Relaxed structures from a DFT study of TaN (P-6m2); WC-type structure, in shear on (0001) along [2-1-10]

They can include metastable forms, forms that only their symmetry keeps from distorting, and reference structures, such as a clean host or a free molecule. Many lattices were held, and may come from another functional.

The crystal (TaN), relaxed in r2SCAN with its shear strain held at 1.4% and its other strains free:
{"group": "C2", "cell": {"a": 2.936, "b": 5.085, "c": 2.885, "beta": 90.8}, "sites": [["N", "2b", 0, 0.6667, 0.5], ["Ta", "2a", 0, 0, 0]]}

The crystal (TaN), relaxed in r2SCAN with its shear strain held at 3.5% and its other strains free:
{"group": "C2", "cell": {"a": 2.937, "b": 5.085, "c": 2.888, "beta": 92.0}, "sites": [["N", "2b", 0, 0.6669, 0.5], ["Ta", "2a", 0, 0.9998, 0]]}

The crystal (TaN), relaxed in r2SCAN with its shear strain held at 7% and its other strains free:
{"group": "C2", "cell": {"a": 2.941, "b": 5.085, "c": 2.899, "beta": 93.99}, "sites": [["N", "2b", 0, 0.6675, 0.5], ["Ta", "2a", 0, 0.9992, 0]]}

The crystal (TaN), relaxed in r2SCAN with its shear strain held at 10.5% and its other strains free:
{"group": "C2", "cell": {"a": 2.948, "b": 5.085, "c": 2.915, "beta": 95.96}, "sites": [["N", "2b", 0, 0.6686, 0.5], ["Ta", "2a", 0, 0.9981, 0]]}

The crystal (TaN), relaxed in r2SCAN with its shear strain held at 14% and its other strains free:
{"group": "C2", "cell": {"a": 2.957, "b": 5.083, "c": 2.939, "beta": 97.9}, "sites": [["N", "2b", 0, 0.67, 0.5], ["Ta", "2a", 0, 0.9967, 0]]}

The crystal (TaN), relaxed in r2SCAN with its shear strain held at 17.5% and its other strains free:
{"group": "C2", "cell": {"a": 2.967, "b": 5.08, "c": 2.969, "beta": 99.79}, "sites": [["N", "2b", 0, 0.6717, 0.5], ["Ta", "2a", 0, 0.995, 0]]}

The crystal (TaN), relaxed in r2SCAN with its shear strain held at 21% and its other strains free:
{"group": "C2", "cell": {"a": 2.98, "b": 5.076, "c": 3.004, "beta": 101.63}, "sites": [["N", "2b", 0, 0.6736, 0.5], ["Ta", "2a", 0, 0.9931, 0]]}

The crystal (TaN), relaxed in r2SCAN with its shear strain held at 28% and its other strains free:
{"group": "C2", "cell": {"a": 3.014, "b": 5.059, "c": 3.085, "beta": 105.18}, "sites": [["N", "2b", 0, 0.6781, 0.5], ["Ta", "2a", 0, 0.9886, 0]]}

The crystal (TaN), relaxed in r2SCAN with its shear strain held at 31.5% and its other strains free:
{"group": "C2", "cell": {"a": 3.037, "b": 5.045, "c": 3.128, "beta": 106.89}, "sites": [["N", "2b", 0, 0.6804, 0.5], ["Ta", "2a", 0, 0.9863, 0]]}

The crystal (TaN), relaxed in r2SCAN with its shear strain held at 24.5% and its other strains free:
{"group": "C2", "cell": {"a": 2.996, "b": 5.069, "c": 3.042, "beta": 103.43}, "sites": [["N", "2b", 0, 0.6757, 0.5], ["Ta", "2a", 0, 0.9909, 0]]}

The crystal (TaN), relaxed in PBEsol with its shear strain held at 1.4% and its other strains free:
{"group": "C2", "cell": {"a": 2.925, "b": 5.066, "c": 2.872, "beta": 90.8}, "sites": [["N", "2b", 0, 0.6667, 0.5], ["Ta", "2a", 0, 0, 0]]}

The crystal (TaN), relaxed in PBEsol with its shear strain held at 3.5% and its other strains free:
{"group": "C2", "cell": {"a": 2.926, "b": 5.067, "c": 2.875, "beta": 92.0}, "sites": [["N", "2b", 0, 0.6669, 0.5], ["Ta", "2a", 0, 0.9998, 0]]}

The crystal (TaN), relaxed in PBEsol with its shear strain held at 7% and its other strains free:
{"group": "C2", "cell": {"a": 2.93, "b": 5.066, "c": 2.886, "beta": 93.99}, "sites": [["N", "2b", 0, 0.6675, 0.5], ["Ta", "2a", 0, 0.9991, 0]]}

The crystal (TaN), relaxed in PBEsol with its shear strain held at 10.5% and its other strains free:
{"group": "C2", "cell": {"a": 2.936, "b": 5.066, "c": 2.902, "beta": 95.96}, "sites": [["N", "2b", 0, 0.6686, 0.5], ["Ta", "2a", 0, 0.998, 0]]}

The crystal (TaN), relaxed in PBEsol with its shear strain held at 14% and its other strains free:
{"group": "C2", "cell": {"a": 2.944, "b": 5.066, "c": 2.925, "beta": 97.9}, "sites": [["N", "2b", 0, 0.6701, 0.5], ["Ta", "2a", 0, 0.9966, 0]]}

The crystal (TaN), relaxed in PBEsol with its shear strain held at 17.5% and its other strains free:
{"group": "C2", "cell": {"a": 2.955, "b": 5.066, "c": 2.954, "beta": 99.8}, "sites": [["N", "2b", 0, 0.6719, 0.5], ["Ta", "2a", 0, 0.9948, 0]]}

The crystal (TaN), relaxed in PBEsol with its shear strain held at 21% and its other strains free:
{"group": "C2", "cell": {"a": 2.967, "b": 5.065, "c": 2.987, "beta": 101.65}, "sites": [["N", "2b", 0, 0.674, 0.5], ["Ta", "2a", 0, 0.9927, 0]]}

The crystal (TaN), relaxed in PBEsol with its shear strain held at 28% and its other strains free:
{"group": "C2", "cell": {"a": 3.002, "b": 5.052, "c": 3.063, "beta": 105.22}, "sites": [["N", "2b", 0, 0.6785, 0.5], ["Ta", "2a", 0, 0.9881, 0]]}

The crystal (TaN), relaxed in PBEsol with its shear strain held at 26.25% and its other strains free:
{"group": "C2", "cell": {"a": 2.991, "b": 5.055, "c": 3.045, "beta": 104.33}, "sites": [["N", "2b", 0, 0.6774, 0.5], ["Ta", "2a", 0, 0.9893, 0]]}

The crystal (TaN), relaxed in PBEsol with its shear strain held at 24.5% and its other strains free:
{"group": "C2", "cell": {"a": 2.982, "b": 5.058, "c": 3.025, "beta": 103.45}, "sites": [["N", "2b", 0, 0.6762, 0.5], ["Ta", "2a", 0, 0.9905, 0]]}

The crystal (TaN), relaxed in RPBE with its shear strain held at 1.4% and its other strains free:
{"group": "C2", "cell": {"a": 2.964, "b": 5.134, "c": 2.913, "beta": 90.8}, "sites": [["N", "2b", 0, 0.6667, 0.5], ["Ta", "2a", 0, 0, 0]]}

The crystal (TaN), relaxed in RPBE with its shear strain held at 3.5% and its other strains free:
{"group": "C2", "cell": {"a": 2.966, "b": 5.134, "c": 2.916, "beta": 92.0}, "sites": [["N", "2b", 0, 0.6669, 0.5], ["Ta", "2a", 0, 0.9998, 0]]}

The crystal (TaN), relaxed in RPBE with its shear strain held at 7% and its other strains free:
{"group": "C2", "cell": {"a": 2.97, "b": 5.133, "c": 2.927, "beta": 93.99}, "sites": [["N", "2b", 0, 0.6676, 0.5], ["Ta", "2a", 0, 0.9991, 0]]}

The crystal (TaN), relaxed in RPBE with its shear strain held at 10.5% and its other strains free:
{"group": "C2", "cell": {"a": 2.977, "b": 5.133, "c": 2.944, "beta": 95.96}, "sites": [["N", "2b", 0, 0.6686, 0.5], ["Ta", "2a", 0, 0.9981, 0]]}

The crystal (TaN), relaxed in RPBE with its shear strain held at 14% and its other strains free:
{"group": "C2", "cell": {"a": 2.987, "b": 5.132, "c": 2.968, "beta": 97.9}, "sites": [["N", "2b", 0, 0.67, 0.5], ["Ta", "2a", 0, 0.9967, 0]]}

The crystal (TaN), relaxed in RPBE with its shear strain held at 17.5% and its other strains free:
{"group": "C2", "cell": {"a": 2.998, "b": 5.13, "c": 2.998, "beta": 99.79}, "sites": [["N", "2b", 0, 0.6717, 0.5], ["Ta", "2a", 0, 0.9949, 0]]}

The crystal (TaN), relaxed in RPBE with its shear strain held at 21% and its other strains free:
{"group": "C2", "cell": {"a": 3.013, "b": 5.126, "c": 3.032, "beta": 101.64}, "sites": [["N", "2b", 0, 0.6737, 0.5], ["Ta", "2a", 0, 0.9929, 0]]}

The crystal (TaN), relaxed in RPBE with its shear strain held at 28% and its other strains free:
{"group": "C2", "cell": {"a": 3.051, "b": 5.109, "c": 3.111, "beta": 105.2}, "sites": [["N", "2b", 0, 0.6782, 0.5], ["Ta", "2a", 0, 0.9885, 0]]}

The crystal (TaN), relaxed in RPBE with its shear strain held at 26.25% and its other strains free:
{"group": "C2", "cell": {"a": 3.04, "b": 5.112, "c": 3.092, "beta": 104.32}, "sites": [["N", "2b", 0, 0.677, 0.5], ["Ta", "2a", 0, 0.9897, 0]]}

The crystal (TaN), relaxed in RPBE with its shear strain held at 24.5% and its other strains free:
{"group": "C2", "cell": {"a": 3.03, "b": 5.118, "c": 3.07, "beta": 103.44}, "sites": [["N", "2b", 0, 0.6758, 0.5], ["Ta", "2a", 0, 0.9908, 0]]}
